Relaxed surfaces of Zr6ON2 (Pnnm)

Miller indices refer to the conventional cell with roughly a = 5.2 Å, b = 5.7 Å, c = 9.9 Å. A slab's termination, or an adsorbate's site, needn't be the most stable one. Unless it was free, the lattice is the bulk crystal's, which may come from another functional.

A (100) slab with Zr18O4 beyond the crystal's formula (4 N, 6 O and 30 Zr atoms), relaxed in r2SCAN:
40
Lattice="5.6616 0 0 0 9.8514 0 0 0 27.9944" pbc="T T F"
O 2.842 4.926 7.896
Zr 0.933 1.572 8.842
Zr 3.763 3.312 8.8
Zr 0.997 4.926 8.84
Zr 3.763 6.54 8.8
Zr 0.933 8.28 8.842
Zr 3.77 0 8.893
O 5.633 0 10.129
Zr 1.837 3.298 11.333
Zr 1.837 6.554 11.333
Zr 1.85 0 11.397
Zr 4.816 1.672 11.374
Zr 4.699 4.926 11.434
Zr 4.816 8.179 11.374
N 5.644 3.312 12.684
O 2.833 4.926 12.668
N 5.644 6.539 12.684
Zr 0.919 4.926 13.921
Zr 0.923 1.685 13.996
Zr 3.753 3.24 13.998
Zr 3.753 6.611 13.998
Zr 0.923 8.166 13.996
Zr 3.75 0 14.073
O 0.002 0 15.326
N 2.813 1.614 15.311
N 2.813 8.238 15.311
Zr 1.868 0 16.561
Zr 1.985 3.253 16.62
Zr 4.681 4.926 16.597
Zr 1.985 6.598 16.62
Zr 4.668 1.628 16.662
Zr 4.668 8.223 16.662
O 2.802 4.926 17.866
Zr 0.939 4.926 19.101
Zr 3.828 0 19.155
Zr 0.933 1.614 19.195
Zr 3.764 3.354 19.152
Zr 3.764 6.497 19.152
Zr 0.933 8.237 19.195
O 0.011 0 20.098

A (100) slab with Zr30O7 beyond the crystal's formula (10 N, 12 O and 60 Zr atoms), relaxed in r2SCAN:
82
Lattice="5.6616 0 0 0 19.7028 0 0 0 27.9944" pbc="T T F"
O 2.837 4.875 7.866
O 2.843 14.772 7.914
Zr 3.661 6.559 8.737
Zr 0.933 1.556 8.843
Zr 3.755 3.288 8.8
Zr 0.99 4.932 8.84
Zr 1.038 8.272 8.826
Zr 3.794 9.768 8.826
Zr 3.774 13.164 8.814
Zr 3.762 16.388 8.813
Zr 0.943 11.444 8.851
Zr 0.994 14.773 8.862
Zr 0.934 18.12 8.862
Zr 3.774 19.699 8.893
N 2.855 8.213 10.117
O 5.635 9.821 10.116
O 5.633 19.695 10.139
Zr 1.833 3.293 11.326
Zr 4.729 8.154 11.338
Zr 1.851 0.002 11.405
Zr 4.813 1.665 11.381
Zr 4.699 4.919 11.433
Zr 1.882 6.589 11.356
Zr 1.869 9.789 11.38
Zr 4.811 11.508 11.379
Zr 1.839 13.156 11.355
Zr 1.837 16.398 11.354
Zr 4.81 18.024 11.383
Zr 4.704 14.775 11.456
N 5.641 3.32 12.682
O 2.821 4.906 12.671
N 5.646 6.53 12.676
N 5.651 13.15 12.692
O 2.837 14.769 12.684
N 5.637 16.39 12.703
Zr 0.914 4.925 13.918
Zr 0.918 1.679 13.998
Zr 3.749 3.247 13.997
Zr 3.749 6.612 13.987
Zr 0.909 8.167 13.977
Zr 3.758 9.851 14.037
Zr 0.932 11.537 14
Zr 3.762 13.091 13.995
Zr 0.927 14.778 13.957
Zr 3.74 16.461 14.017
Zr 0.918 18.016 14.007
Zr 3.744 0 14.077
O 5.652 0.02 15.323
N 2.81 1.606 15.312
N 2.806 8.238 15.291
O 0.006 9.859 15.31
N 2.821 11.478 15.303
N 2.815 18.098 15.319
Zr 1.873 9.854 16.538
Zr 1.868 0.007 16.562
Zr 1.983 3.261 16.613
Zr 4.682 4.923 16.589
Zr 1.979 6.604 16.611
Zr 4.668 8.231 16.641
Zr 4.67 11.473 16.64
Zr 1.98 13.12 16.615
Zr 4.7 14.84 16.614
Zr 4.713 18.04 16.639
Zr 4.663 1.632 16.669
Zr 1.899 16.475 16.656
O 2.802 4.933 17.856
O 2.805 14.807 17.878
N 0.025 16.416 17.877
Zr 0.943 4.93 19.101
Zr 3.765 6.508 19.132
Zr 3.824 9.856 19.132
Zr 3.773 13.184 19.143
Zr 0.924 1.638 19.194
Zr 3.764 3.37 19.151
Zr 0.932 8.24 19.181
Zr 0.943 11.465 19.18
Zr 0.963 14.86 19.168
Zr 3.869 16.356 19.168
Zr 3.82 19.697 19.155
Zr 0.831 18.069 19.257
O 0.006 0.05 20.128
O 0.012 9.856 20.08

A (100) slab with Zr12O3 beyond the crystal's formula (6 N, 6 O and 30 Zr atoms), relaxed in r2SCAN:
42
Lattice="5.6616 0 0 0 9.8514 0 0 0 27.9944" pbc="T T F"
O 2.837 4.965 7.883
Zr 3.665 3.281 8.744
Zr 3.793 0.073 8.834
Zr 1.038 1.573 8.841
Zr 3.762 6.545 8.817
Zr 0.984 4.913 8.858
Zr 0.944 8.252 8.866
O 5.634 0.021 10.123
N 2.857 1.629 10.126
Zr 4.729 1.687 11.345
Zr 1.869 0.051 11.387
Zr 1.883 3.256 11.365
Zr 1.837 6.539 11.355
Zr 4.808 8.183 11.391
Zr 4.707 4.925 11.455
N 5.654 3.306 12.687
O 2.824 4.917 12.686
N 5.641 6.53 12.696
Zr 0.912 1.667 13.98
Zr 3.757 3.228 13.984
Zr 0.923 4.915 13.954
Zr 3.742 6.592 14.014
Zr 0.927 8.154 14.01
Zr 3.754 9.84 14.041
N 2.811 1.604 15.298
N 2.823 8.232 15.307
O 5.655 9.843 15.308
Zr 1.876 -0.001 16.54
Zr 4.668 1.613 16.64
Zr 1.977 3.257 16.603
Zr 4.7 4.977 16.607
Zr 1.899 6.613 16.65
Zr 4.714 8.181 16.63
O 2.803 4.947 17.871
N 0.026 6.554 17.868
Zr 3.775 3.326 19.128
Zr 3.815 9.839 19.136
Zr 0.931 1.619 19.177
Zr 0.962 4.998 19.161
Zr 3.869 6.499 19.153
Zr 0.834 8.206 19.251
O 0.006 0.039 20.111

A (100) slab with Zr18O5 beyond the crystal's formula (14 N, 12 O and 60 Zr atoms), relaxed in r2SCAN:
86
Lattice="5.6616 0 0 0 19.7028 0 0 0 27.9944" pbc="T T F"
O 2.838 4.872 7.892
O 2.825 14.775 7.852
Zr 3.651 13.131 8.746
Zr 3.656 16.426 8.737
Zr 3.764 3.289 8.819
Zr 3.661 6.549 8.755
Zr 1.034 11.442 8.85
Zr 1.036 18.128 8.847
Zr 3.805 19.619 8.818
Zr 0.94 1.593 8.856
Zr 0.981 4.945 8.862
Zr 1.036 8.235 8.86
Zr 3.717 9.841 8.861
Zr 0.964 14.757 8.86
N 2.86 8.236 10.143
O 5.627 9.844 10.115
N 2.855 11.452 10.135
N 2.857 18.069 10.126
O 5.638 19.676 10.122
Zr 4.729 18.008 11.34
Zr 4.814 1.656 11.387
Zr 1.841 3.31 11.351
Zr 1.903 6.591 11.396
Zr 4.732 8.155 11.38
Zr 1.884 9.848 11.361
Zr 4.727 11.535 11.373
Zr 1.893 13.112 11.379
Zr 1.883 16.431 11.361
Zr 1.88 19.648 11.387
Zr 4.72 4.932 11.457
Zr 4.716 14.765 11.461
N 5.657 3.307 12.688
O 2.836 4.9 12.69
N 0 6.533 12.707
N 5.658 13.166 12.702
O 2.814 14.775 12.688
N 5.647 16.386 12.688
Zr 3.763 0.008 14.036
Zr 0.938 1.679 14.001
Zr 3.769 3.247 13.993
Zr 0.932 4.918 13.958
Zr 3.751 6.602 14.02
Zr 0.91 8.155 14.013
Zr 3.758 9.843 14.033
Zr 0.913 11.535 14
Zr 3.743 13.094 13.995
Zr 0.927 14.785 13.961
Zr 3.741 16.473 13.981
Zr 0.92 18.027 13.974
O 0.005 0.026 15.304
N 2.826 1.619 15.306
N 2.816 8.243 15.307
O 5.645 9.854 15.306
N 2.827 11.463 15.292
N 2.831 18.096 15.287
Zr 1.886 9.863 16.533
Zr 1.889 19.696 16.538
Zr 4.671 1.615 16.644
Zr 1.983 3.27 16.607
Zr 4.711 4.981 16.607
Zr 4.714 8.198 16.633
Zr 4.723 11.517 16.615
Zr 1.896 13.093 16.622
Zr 4.714 14.781 16.633
Zr 1.902 16.474 16.614
Zr 4.733 18.037 16.598
Zr 1.898 6.621 16.655
O 2.807 4.952 17.872
N 0.027 6.56 17.868
N 0.024 13.177 17.86
O 2.796 14.785 17.879
N 0.029 16.392 17.852
Zr 3.77 3.333 19.138
Zr 3.867 6.501 19.147
Zr 3.794 9.872 19.134
Zr 3.865 13.187 19.145
Zr 0.886 14.788 19.134
Zr 3.867 16.394 19.135
Zr 3.812 19.684 19.132
Zr 0.933 1.637 19.175
Zr 0.974 5.01 19.176
Zr 0.82 11.497 19.248
Zr 0.83 18.079 19.239
Zr 0.825 8.203 19.257
O 0.007 0.053 20.102
O 5.656 9.853 20.142

A (100) slab with Zr6O2 beyond the crystal's formula (8 N, 6 O and 30 Zr atoms), relaxed in r2SCAN:
44
Lattice="5.6616 0 0 0 9.8514 0 0 0 27.9944" pbc="T T F"
O 2.828 4.926 7.859
Zr 3.654 3.281 8.747
Zr 3.654 6.571 8.747
Zr 3.72 0 8.852
Zr 1.033 1.603 8.857
Zr 0.961 4.926 8.861
Zr 1.033 8.249 8.857
O 5.629 0 10.112
N 2.858 1.607 10.139
N 2.858 8.245 10.139
Zr 1.89 0 11.36
Zr 4.732 1.69 11.372
Zr 1.901 3.267 11.383
Zr 1.901 6.584 11.383
Zr 4.732 8.161 11.372
Zr 4.731 4.926 11.463
N 0.005 3.314 12.7
O 2.828 4.926 12.694
N 0.005 6.537 12.7
Zr 3.768 0 14.03
Zr 0.924 1.684 13.999
Zr 3.755 3.242 13.995
Zr 0.938 4.926 13.964
Zr 3.755 6.61 13.995
Zr 0.924 8.167 13.999
O 5.659 0 15.3
N 2.836 1.612 15.294
N 2.836 8.24 15.294
Zr 1.9 0 16.532
Zr 4.732 1.659 16.611
Zr 1.901 3.236 16.623
Zr 4.721 4.926 16.634
Zr 1.901 6.616 16.623
Zr 4.732 8.193 16.611
N 0.028 3.319 17.855
O 2.798 4.926 17.882
N 0.028 6.532 17.855
Zr 3.792 0 19.133
Zr 3.864 3.323 19.138
Zr 0.889 4.926 19.142
Zr 3.864 6.528 19.138
Zr 0.823 1.645 19.248
Zr 0.823 8.206 19.248
O 5.658 0 20.135

A (100) slab with Zr18O3 beyond the crystal's formula (14 N, 10 O and 60 Zr atoms), relaxed in r2SCAN:
84
Lattice="9.8514 0 0 0 11.3231 0 0 0 27.9944" pbc="T T F"
O 4.93 2.831 7.857
O 4.946 8.523 7.867
Zr 3.272 2.022 8.748
Zr 6.58 2.001 8.746
Zr 3.262 7.679 8.735
Zr 0.054 7.642 8.79
Zr 6.518 7.58 8.774
Zr 9.832 1.931 8.883
Zr 1.607 4.645 8.879
Zr 8.24 4.638 8.89
Zr 4.912 4.687 8.866
Zr 1.576 10.289 8.855
Zr 8.242 10.313 8.879
Zr 4.915 10.363 8.858
O 0.014 0.03 10.125
N 1.618 2.79 10.129
N 8.227 2.772 10.14
N 1.642 8.484 10.137
Zr 1.703 6.626 11.335
Zr 8.175 6.565 11.346
Zr 1.698 0.918 11.365
Zr 8.184 0.892 11.365
Zr 9.841 3.701 11.398
Zr 3.254 3.773 11.376
Zr 6.596 3.775 11.371
Zr 0.073 9.444 11.394
Zr 3.266 9.435 11.371
Zr 6.533 9.47 11.355
Zr 4.927 0.947 11.451
Zr 4.927 6.598 11.457
N 3.326 0.008 12.692
O 4.925 2.844 12.69
N 3.304 5.646 12.696
N 6.541 5.662 12.686
O 4.933 8.49 12.682
N 6.546 11.321 12.699
Zr 4.918 10.392 13.936
Zr 3.238 1.903 13.988
Zr 6.608 1.911 14.01
Zr 9.85 1.896 14.024
Zr 1.689 4.744 14.014
Zr 4.929 4.724 13.97
Zr 8.167 4.741 14.009
Zr 3.237 7.572 13.969
Zr 6.613 7.57 13.979
Zr 1.681 10.4 13.983
Zr 8.158 10.395 14.023
Zr 9.847 7.559 14.061
O 0.009 0.001 15.315
N 1.621 2.825 15.297
N 8.249 2.841 15.301
O 9.847 5.671 15.304
N 1.617 8.497 15.307
N 8.231 8.472 15.297
Zr 0.002 3.771 16.532
Zr 0 9.435 16.549
Zr 4.996 0.948 16.607
Zr 8.191 0.943 16.623
Zr 1.604 0.978 16.638
Zr 3.258 3.724 16.631
Zr 6.616 3.745 16.634
Zr 4.917 6.533 16.596
Zr 1.671 6.604 16.625
Zr 8.181 6.603 16.622
Zr 3.245 9.396 16.644
Zr 6.636 9.459 16.652
O 4.937 2.859 17.875
N 3.299 5.601 17.857
N 6.547 5.62 17.866
N 6.565 11.313 17.859
Zr 3.317 1.819 19.12
Zr 6.501 1.798 19.141
Zr 9.84 1.874 19.124
Zr 4.909 4.765 19.113
Zr 3.314 7.474 19.102
Zr 6.536 7.477 19.116
Zr 9.838 7.517 19.141
Zr 8.197 4.85 19.248
Zr 1.595 10.414 19.211
Zr 4.98 10.466 19.204
Zr 1.655 4.832 19.256
Zr 8.19 10.512 19.258
O 0.022 0.034 20.121
O 0.004 5.659 20.143

A (100) slab with Zr12O2 beyond the crystal's formula (16 N, 10 O and 60 Zr atoms), relaxed in r2SCAN:
86
Lattice="9.8514 0 0 0 11.3231 0 0 0 27.9944" pbc="T T F"
O 4.926 8.518 7.85
O 4.926 2.845 7.861
Zr 3.275 2.015 8.75
Zr 6.577 2.015 8.75
Zr 3.276 7.682 8.736
Zr 6.575 7.682 8.736
Zr 0 7.679 8.785
Zr 0 1.95 8.876
Zr 1.61 4.636 8.887
Zr 8.241 4.636 8.887
Zr 4.926 4.695 8.872
Zr 1.606 10.3 8.86
Zr 8.245 10.3 8.86
Zr 4.926 10.373 8.853
O 0 0.019 10.112
N 1.62 2.783 10.138
N 8.232 2.783 10.138
N 1.618 8.479 10.129
N 8.234 8.479 10.129
Zr 0 9.409 11.343
Zr 1.683 0.915 11.368
Zr 8.168 0.915 11.368
Zr 0 3.707 11.4
Zr 3.26 3.767 11.378
Zr 6.591 3.767 11.378
Zr 1.705 6.618 11.356
Zr 8.146 6.618 11.356
Zr 3.265 9.422 11.378
Zr 6.586 9.422 11.378
Zr 4.926 0.937 11.469
Zr 4.926 6.59 11.455
O 4.926 2.837 12.692
N 3.314 5.64 12.695
N 6.538 5.64 12.695
O 4.926 8.491 12.686
N 3.314 11.314 12.702
N 6.537 11.314 12.702
Zr 0 1.892 14.024
Zr 3.237 1.903 14
Zr 6.614 1.903 14
Zr 1.686 4.735 14.009
Zr 4.926 4.719 13.972
Zr 8.165 4.735 14.009
Zr 0 7.548 14.038
Zr 3.24 7.563 13.976
Zr 6.611 7.563 13.976
Zr 1.687 10.394 14.003
Zr 4.926 10.378 13.952
Zr 8.165 10.394 14.003
O 0 0.005 15.312
N 1.608 2.827 15.302
N 8.244 2.827 15.302
O 0 5.662 15.301
N 1.617 8.466 15.29
N 8.235 8.466 15.29
Zr 0 3.764 16.531
Zr 0 9.425 16.533
Zr 1.661 0.931 16.617
Zr 4.926 0.919 16.647
Zr 8.191 0.931 16.617
Zr 3.245 3.744 16.631
Zr 6.606 3.744 16.631
Zr 4.926 6.537 16.598
Zr 1.664 6.597 16.619
Zr 8.187 6.597 16.619
Zr 3.214 9.448 16.635
Zr 6.638 9.448 16.635
O 4.926 2.844 17.888
N 3.304 5.612 17.859
N 6.548 5.612 17.859
N 3.311 11.31 17.862
N 6.541 11.31 17.862
Zr 3.318 1.804 19.137
Zr 6.533 1.804 19.137
Zr 0 1.879 19.14
Zr 4.926 4.783 19.121
Zr 0 7.528 19.122
Zr 3.319 7.469 19.106
Zr 6.533 7.469 19.106
Zr 1.651 4.847 19.249
Zr 8.201 4.847 19.249
Zr 4.926 10.506 19.206
Zr 1.649 10.511 19.255
Zr 8.202 10.511 19.255
O 0 0.022 20.142
O 0 5.68 20.137

A (100) slab with Zr6 beyond the crystal's formula (8 N, 4 O and 30 Zr atoms), relaxed in r2SCAN:
42
Lattice="5.6616 0 0 0 9.8514 0 0 0 27.9944" pbc="T T F"
O 2.803 4.926 7.849
Zr 3.636 3.272 8.739
Zr 3.636 6.58 8.739
Zr 3.635 0 8.808
Zr 1.016 1.616 8.886
Zr 0.959 4.926 8.859
Zr 1.016 8.235 8.886
N 2.864 1.627 10.126
N 2.864 8.224 10.126
Zr 1.97 0 11.377
Zr 4.716 1.705 11.359
Zr 1.897 3.26 11.369
Zr 1.897 6.591 11.369
Zr 4.716 8.147 11.359
Zr 4.73 4.926 11.457
N 0.03 3.313 12.698
O 2.831 4.926 12.683
N 0.03 6.539 12.698
Zr 3.781 0 14.037
Zr 0.935 1.689 14.014
Zr 3.765 3.236 13.981
Zr 0.95 4.926 13.957
Zr 3.765 6.615 13.981
Zr 0.935 8.162 14.014
O 0 0 15.312
N 2.86 1.613 15.297
N 2.86 8.238 15.297
Zr 1.899 0 16.537
Zr 4.727 1.666 16.625
Zr 1.885 3.221 16.635
Zr 4.801 4.926 16.617
Zr 1.885 6.63 16.635
Zr 4.727 8.186 16.625
N 0.033 3.298 17.868
N 0.033 6.553 17.868
Zr 3.79 0 19.136
Zr 3.847 3.309 19.109
Zr 3.847 6.542 19.109
Zr 0.804 4.926 19.186
Zr 0.805 1.654 19.255
Zr 0.805 8.197 19.255
O 5.633 0 20.145

A (100) slab with Zr30O5 beyond the crystal's formula (10 N, 10 O and 60 Zr atoms), relaxed in r2SCAN:
80
Lattice="9.8514 0 0 0 11.3231 0 0 0 27.9944" pbc="T T F"
O 4.975 2.827 7.889
O 4.932 8.509 7.886
Zr 6.562 1.922 8.825
Zr 3.291 1.997 8.762
Zr 3.321 7.562 8.76
Zr 6.53 7.561 8.796
Zr 0.101 1.853 8.863
Zr 1.582 4.624 8.866
Zr 4.917 4.682 8.862
Zr 8.286 4.725 8.928
Zr 9.819 7.625 8.87
Zr 1.584 10.314 8.86
Zr 4.923 10.338 8.859
Zr 8.273 10.346 8.876
O 0.015 0.033 10.131
N 1.645 2.777 10.129
Zr 1.683 0.902 11.347
Zr 1.674 6.544 11.307
Zr 3.304 9.481 11.342
Zr 6.548 9.486 11.349
Zr 8.187 0.85 11.381
Zr 4.934 0.965 11.442
Zr 0.044 3.737 11.407
Zr 3.236 3.786 11.365
Zr 6.534 3.835 11.357
Zr 4.913 6.618 11.444
Zr 8.175 6.566 11.354
Zr 0.001 9.467 11.411
N 3.297 0.01 12.69
N 6.532 0.025 12.692
O 4.925 2.843 12.682
N 3.299 5.681 12.677
N 6.546 5.68 12.692
O 4.911 8.49 12.669
Zr 4.922 10.401 13.912
Zr 3.233 1.912 13.99
Zr 6.606 1.918 13.992
Zr 9.844 1.907 14.036
Zr 4.91 4.741 13.957
Zr 8.151 4.748 14.026
Zr 1.674 4.751 13.99
Zr 3.219 7.575 13.962
Zr 6.603 7.587 13.997
Zr 1.684 10.412 14.009
Zr 8.148 10.401 14.01
Zr 9.839 7.572 14.088
O 9.84 0.004 15.329
N 8.221 2.837 15.302
N 1.601 2.855 15.301
O 9.848 5.667 15.312
N 1.626 8.506 15.304
N 8.224 8.515 15.319
Zr 0.002 3.79 16.539
Zr 1.621 0.996 16.648
Zr 4.923 0.971 16.588
Zr 8.23 0.99 16.647
Zr 3.256 3.68 16.616
Zr 6.603 3.735 16.647
Zr 4.972 6.573 16.588
Zr 8.162 6.614 16.633
Zr 1.611 6.66 16.638
Zr 3.251 9.392 16.636
Zr 9.844 9.455 16.563
Zr 6.604 9.375 16.688
O 4.937 2.864 17.865
N 6.571 5.605 17.866
Zr 6.509 1.824 19.134
Zr 3.348 1.856 19.124
Zr 9.848 1.851 19.124
Zr 5.025 4.686 19.135
Zr 6.508 7.452 19.131
Zr 9.844 7.509 19.144
Zr 3.362 7.553 19.068
Zr 4.894 10.454 19.124
Zr 1.633 4.746 19.165
Zr 8.214 4.825 19.241
Zr 1.606 10.398 19.204
Zr 8.247 10.396 19.226
O 0.005 0.023 20.103
O 0.049 5.653 20.109

A (100) slab with Zr24O4 beyond the crystal's formula (12 N, 10 O and 60 Zr atoms), relaxed in r2SCAN:
82
Lattice="9.8514 0 0 0 11.3231 0 0 0 27.9944" pbc="T T F"
O 4.926 2.816 7.856
O 4.926 8.528 7.89
Zr 3.269 2.007 8.749
Zr 6.583 2.007 8.749
Zr 3.321 7.574 8.771
Zr 6.531 7.574 8.771
Zr 0 1.917 8.887
Zr 1.595 4.639 8.883
Zr 8.256 4.639 8.883
Zr 4.926 4.681 8.859
Zr 0 7.654 8.867
Zr 1.578 10.315 8.875
Zr 8.273 10.315 8.875
Zr 4.926 10.353 8.869
O 0 0.041 10.135
N 1.623 2.782 10.134
N 8.229 2.782 10.134
Zr 1.68 6.569 11.328
Zr 8.172 6.569 11.328
Zr 3.309 9.475 11.348
Zr 6.543 9.475 11.348
Zr 1.683 0.903 11.362
Zr 8.169 0.903 11.362
Zr 4.926 0.957 11.442
Zr 0 3.698 11.397
Zr 3.25 3.781 11.371
Zr 6.601 3.781 11.371
Zr 0 9.465 11.43
Zr 4.926 6.606 11.454
N 3.31 0.011 12.692
N 6.541 0.011 12.692
O 4.926 2.85 12.685
N 3.305 5.672 12.685
N 6.547 5.672 12.685
O 4.926 8.485 12.672
Zr 4.926 10.397 13.911
Zr 0 1.9 14.021
Zr 3.238 1.916 13.987
Zr 6.613 1.916 13.987
Zr 4.926 4.732 13.969
Zr 1.687 4.751 14.011
Zr 8.164 4.751 14.011
Zr 3.231 7.582 13.978
Zr 6.62 7.582 13.978
Zr 1.697 10.407 14.011
Zr 8.154 10.407 14.011
Zr 0 7.571 14.095
N 1.617 2.839 15.296
N 8.234 2.839 15.296
O 0 5.672 15.305
N 1.618 8.505 15.315
N 8.233 8.505 15.315
O 0 11.319 15.325
Zr 0 3.777 16.528
Zr 1.616 0.986 16.644
Zr 4.926 0.96 16.577
Zr 8.235 0.986 16.644
Zr 3.249 3.732 16.632
Zr 6.603 3.732 16.632
Zr 4.926 6.532 16.594
Zr 1.678 6.609 16.625
Zr 8.173 6.609 16.625
Zr 0 9.444 16.567
Zr 3.246 9.395 16.663
Zr 6.606 9.395 16.663
O 4.926 2.87 17.861
N 3.301 5.609 17.859
N 6.551 5.609 17.859
Zr 3.347 1.824 19.121
Zr 6.504 1.824 19.121
Zr 0 1.867 19.106
Zr 4.926 4.749 19.109
Zr 3.326 7.464 19.112
Zr 6.526 7.464 19.112
Zr 4.926 10.48 19.128
Zr 1.656 4.829 19.246
Zr 8.195 4.829 19.246
Zr 0 7.505 19.157
Zr 1.606 10.41 19.225
Zr 8.246 10.41 19.225
O 0 0.045 20.098
O 0 5.637 20.143

A (100) slab with Zr24O6 beyond the crystal's formula (12 N, 12 O and 60 Zr atoms), relaxed in r2SCAN:
84
Lattice="5.6616 0 0 0 19.7028 0 0 0 27.9944" pbc="T T F"
O 2.892 4.961 7.832
N 0.069 3.253 7.89
O 2.835 14.778 7.916
Zr 3.846 3.311 8.643
Zr 1.01 4.877 8.71
Zr 0.835 1.593 8.785
Zr 3.702 6.609 8.764
Zr 1.025 8.321 8.804
Zr 3.795 9.786 8.821
Zr 3.769 13.17 8.811
Zr 3.756 16.39 8.825
Zr 0.923 11.46 8.851
Zr 0.99 14.775 8.87
Zr 0.932 18.08 8.871
Zr 3.766 19.657 8.932
N 2.84 8.244 10.117
O 5.635 9.843 10.128
O 5.632 19.678 10.154
Zr 1.841 3.272 11.345
Zr 1.875 6.613 11.339
Zr 4.72 8.185 11.345
Zr 4.805 1.649 11.403
Zr 4.695 4.929 11.411
Zr 1.869 9.812 11.383
Zr 4.805 11.521 11.382
Zr 1.837 13.161 11.355
Zr 1.834 16.388 11.37
Zr 4.801 18.016 11.4
Zr 1.841 19.685 11.408
Zr 4.7 14.775 11.46
N 5.634 3.312 12.671
O 2.825 4.933 12.66
N 5.636 6.538 12.662
N 5.646 13.153 12.695
O 2.836 14.769 12.696
N 5.633 16.391 12.717
Zr 0.922 4.924 13.878
Zr 0.913 1.686 14.013
Zr 3.744 3.239 13.982
Zr 3.751 6.612 13.976
Zr 0.909 8.172 13.967
Zr 3.754 9.856 14.033
Zr 0.923 11.539 13.998
Zr 3.754 13.09 13.996
Zr 0.923 14.772 13.961
Zr 3.74 16.457 14.028
Zr 0.92 18.017 14.019
Zr 3.753 0.002 14.116
N 2.803 1.613 15.323
N 2.803 8.238 15.277
O 0.005 9.86 15.299
N 2.815 11.475 15.299
N 2.805 18.09 15.333
O 5.656 19.696 15.335
Zr 1.869 9.854 16.534
Zr 4.671 1.653 16.649
Zr 1.974 3.276 16.591
Zr 4.672 4.943 16.586
Zr 1.971 6.613 16.594
Zr 4.665 8.24 16.624
Zr 4.668 11.468 16.639
Zr 1.974 13.108 16.612
Zr 4.699 14.817 16.611
Zr 1.889 16.444 16.649
Zr 1.864 19.7 16.583
Zr 4.706 18.016 16.656
O 2.801 4.951 17.84
O 2.804 14.786 17.867
N 0.009 16.384 17.877
Zr 0.935 4.972 19.062
Zr 3.763 6.548 19.123
Zr 3.821 9.853 19.124
Zr 3.754 13.169 19.144
Zr 3.666 3.333 19.209
Zr 0.925 8.238 19.169
Zr 0.938 11.458 19.183
Zr 0.964 14.843 19.174
Zr 3.856 16.307 19.19
Zr 0.871 18.019 19.231
Zr 3.841 0.048 19.285
Zr 1.015 1.615 19.351
N 2.9 1.673 20.105
O 0.004 9.851 20.078
O 0.062 19.668 20.163

A (100) slab with Zr12O beyond the crystal's formula (6 N, 4 O and 30 Zr atoms), relaxed in r2SCAN:
40
Lattice="5.6616 0 0 0 9.8514 0 0 0 27.9944" pbc="T T F"
O 2.808 4.964 7.877
Zr 3.637 3.267 8.748
Zr 3.687 0.06 8.798
Zr 3.741 6.536 8.805
Zr 1.012 1.591 8.89
Zr 0.97 4.911 8.866
Zr 1.007 8.249 8.929
N 2.86 1.645 10.127
Zr 4.719 1.703 11.331
Zr 4.786 8.197 11.342
Zr 1.959 0.027 11.401
Zr 1.885 3.241 11.371
Zr 4.711 4.923 11.45
Zr 1.837 6.525 11.365
N 0.008 3.302 12.696
O 2.829 4.921 12.681
N 5.654 6.55 12.688
Zr 0.935 4.92 13.943
Zr 0.919 1.689 14.009
Zr 3.758 3.231 13.967
Zr 3.75 6.614 13.986
Zr 0.927 8.157 14.027
Zr 3.766 9.845 14.052
N 2.823 1.624 15.306
N 2.839 8.228 15.298
O 5.66 9.847 15.313
Zr 1.88 9.848 16.544
Zr 4.668 1.599 16.63
Zr 4.79 4.952 16.593
Zr 4.716 8.166 16.624
Zr 1.956 3.271 16.652
Zr 1.888 6.629 16.663
N 0.029 6.571 17.868
Zr 3.838 3.323 19.065
Zr 3.842 6.517 19.105
Zr 3.801 9.837 19.129
Zr 0.91 1.61 19.189
Zr 0.856 4.986 19.197
Zr 0.806 8.192 19.246
O 5.639 0.038 20.117

A (100) slab with Zr18O5 beyond the crystal's formula (14 N, 12 O and 60 Zr atoms), relaxed in r2SCAN:
86
Lattice="5.6616 0 0 0 19.7028 0 0 0 27.9944" pbc="T T F"
O 2.895 4.956 7.84
N 0.072 3.257 7.889
O 2.815 14.837 7.892
Zr 3.851 3.309 8.64
Zr 1.009 4.888 8.714
Zr 3.647 13.164 8.749
Zr 0.844 1.602 8.785
Zr 3.688 6.608 8.765
Zr 1.012 8.293 8.816
Zr 3.713 9.865 8.846
Zr 1.027 11.482 8.844
Zr 3.737 16.415 8.834
Zr 0.964 14.754 8.874
Zr 0.933 18.092 8.868
Zr 3.776 19.663 8.927
N 2.841 8.276 10.125
O 5.623 9.876 10.112
N 2.849 11.483 10.129
O 5.64 19.685 10.154
Zr 1.877 9.872 11.345
Zr 4.818 1.654 11.404
Zr 1.854 3.276 11.35
Zr 4.713 4.942 11.41
Zr 1.902 6.623 11.356
Zr 4.725 8.189 11.373
Zr 4.72 11.559 11.362
Zr 1.889 13.123 11.394
Zr 1.826 16.382 11.366
Zr 4.804 18.023 11.396
Zr 1.854 19.684 11.407
Zr 4.703 14.772 11.479
N 5.648 3.314 12.668
O 2.84 4.933 12.664
N 0 6.54 12.671
N 5.652 13.161 12.709
O 2.821 14.796 12.705
N 5.637 16.396 12.713
Zr 0.932 4.914 13.883
Zr 0.926 1.686 14.012
Zr 3.757 3.24 13.982
Zr 3.769 6.595 13.986
Zr 0.908 8.164 13.988
Zr 3.752 9.844 14.014
Zr 0.905 11.544 13.997
Zr 3.736 13.085 13.998
Zr 0.921 14.784 13.981
Zr 3.739 16.464 14.007
Zr 0.938 18.033 14.009
Zr 3.763 0.012 14.111
N 2.817 1.611 15.327
N 2.806 8.233 15.281
O 5.652 9.833 15.289
N 2.821 11.467 15.285
N 2.831 18.088 15.323
O 0.009 19.695 15.33
Zr 1.872 9.856 16.516
Zr 4.685 1.65 16.644
Zr 1.987 3.272 16.59
Zr 4.685 4.945 16.587
Zr 1.973 6.606 16.598
Zr 4.657 8.246 16.628
Zr 4.72 11.506 16.6
Zr 1.89 13.069 16.632
Zr 4.708 14.756 16.65
Zr 1.894 16.44 16.622
Zr 4.732 18.006 16.638
Zr 1.882 19.686 16.584
O 2.81 4.944 17.841
N 0.018 13.146 17.865
O 2.792 14.753 17.883
N 0.01 16.353 17.869
Zr 0.945 4.965 19.068
Zr 3.764 6.537 19.127
Zr 3.795 9.875 19.12
Zr 3.858 13.147 19.15
Zr 0.882 14.764 19.149
Zr 3.675 3.323 19.21
Zr 0.906 8.214 19.161
Zr 0.816 11.464 19.246
Zr 3.843 16.336 19.178
Zr 0.857 18.021 19.229
Zr 3.84 0.038 19.28
Zr 1.02 1.617 19.355
N 2.903 1.668 20.105
O 5.646 9.792 20.102
O 0.064 19.673 20.155
